Nb5CoSi2 (P-4m2)

This crystal was derived from V5RuSi2 (P-4m2; itself a constructed crystal) by replacing Ru by Co, then replacing V by Nb.

Structure relaxed by r2SCAN in our DFT code. Relaxed separately: PBEsol (our DFT code), the machine-learned potential PET-OMat-S and MS0 (VASP).

Computing times, on virtual CPUs of a shared AMD EPYC server
Method | k-points | One run
r2SCAN (our DFT code) | 9×9×9 | 1.7 min on 1 CPU
PBEsol (our DFT code) | 9×9×9 | 54 s on 1 CPU
LAK (VASP) | 9×9×9 | not given
MS0 (VASP) | 9×9×9 | not given
PET-OMat-S | n/a | under 1 s on 1 CPU
One run is the wall time to compute the 8-atom cell from scratch, at fixed geometry with those k-points, plus any analysis of its bands, orbitals and charges, which differs between methods.

The properties listed below are for a state with no moment on Co. MS0 is the first meta-GGA “made simple”. The density of states is a broadened average over interpolated bands, and can be 20% or more from the value at the Fermi level itself.

data_Nb5CoSi2
_symmetry_space_group_name_H-M 'P-4m2'
_symmetry_Int_Tables_number 115
_cell_length_a 5.012
_cell_length_b 5.012
_cell_length_c 4.961
_cell_angle_alpha 90
_cell_angle_beta 90
_cell_angle_gamma 90
loop_
_atom_site_label
_atom_site_fract_x
_atom_site_fract_y
_atom_site_fract_z
Si1 0.5 0 0.2487
Nb1 0 0 0
Nb2 0.2488 0.5 0.2506
Co1 0 0 0.5

Property | r2SCAN | PBEsol | PET-OMat-S | MS0
Formation energy (eV/atom) | −0.336 | −0.391 | −0.282 | −0.257
Volume per atom (Å³) | 15.57 | 15.27 | 15.96 | 15.45
Bulk modulus (GPa) | 195 | 201 | 173 | n/a
Density of states at E_F (states/eV per atom) | 0.66 | 0.69 | n/a | 0.64
Shear modulus (GPa) | 81 | 84 | 68 | n/a
Debye temperature from elasticity (K) | 432 | 437 | 398 | n/a
Highest phonon at Γ (cm⁻¹) | n/a | 321 | 304 | n/a

It has no band gap in r2SCAN, and the states at the Fermi level are mainly Nb d.

At 0 K, PBEsol finds no imaginary vibration at the zone centre.